Monoclinic Cu3AsCl3 from first principles

Cu3AsCl3 was modelled from Zn3AsCl3 (Pm; itself a constructed crystal) by replacing Zn by Cu.

r2SCAN: meta-GGA DFT (our DFT code), gave the structure
HSE06: hybrid DFT (our DFT code), relaxed for itself
PBEsol: plane-wave DFT (our DFT code), relaxed for itself

Computing times, on virtual CPUs of a shared AMD EPYC server
Method | k-points | One run
r2SCAN (our DFT code) | 6×9×5 | 1.8 min on 1 CPU
PBEsol (our DFT code) | 6×9×5 | 75 s on 1 CPU
revTPSS (VASP) | 6×9×5 | not given
HSE06 (our DFT code) | 6×9×5 | 74 s on 6 CPUs
One run is the wall time to compute the 7-atom cell from scratch, at fixed geometry with those k-points, plus any analysis of its bands, orbitals and charges, which differs between methods.

An atom moved by 0.9 Å as the cell relaxed, so its bonds may not be those that it was built with. The cell's proportions changed by 26% as it relaxed. HSE06 tends to make a metal's bands too wide and its moments too large, so a GGA is often nearer to measurement. The density of states is a broadened average over interpolated bands, and can be 20% or more from the value at the Fermi level itself.

data_Cu3AsCl3
_symmetry_space_group_name_H-M 'Pm'
_symmetry_Int_Tables_number 6
_cell_length_a 5.979
_cell_length_b 3.541
_cell_length_c 7.175
_cell_angle_alpha 90
_cell_angle_beta 101.79
_cell_angle_gamma 90
loop_
_atom_site_label
_atom_site_fract_x
_atom_site_fract_y
_atom_site_fract_z
Cl1 0.7981 0 0.2288
Cl2 0.9215 0.5 0.8156
Cl3 0.3574 0.5 0.4934
Cu1 0.0537 0 0.0274
Cu2 0.3751 0 0.2964
Cu3 0.5315 0.5 0.812
As1 0.4325 0 0.9895

Property | r2SCAN | HSE06 | PBEsol
Formation energy (eV/atom) | −0.450 | −0.433 | −0.341
Volume per atom (Å³) | 21.24 | 21.94 | 20.65
Bulk modulus (GPa) | 33 | n/a | 32
Density of states at E_F (states/eV per atom) | 0.10 | 0.07 | 0.11
Shear modulus (GPa) | 14 | n/a | 14

It has no band gap in r2SCAN, and the states at the Fermi level are mainly As p and Cu d. It has none in HSE06 either. GAM in the program VASP disagrees on the volume per atom, giving 23.74 Å³.

At 0 K, PBEsol finds no imaginary vibration at the zone centre.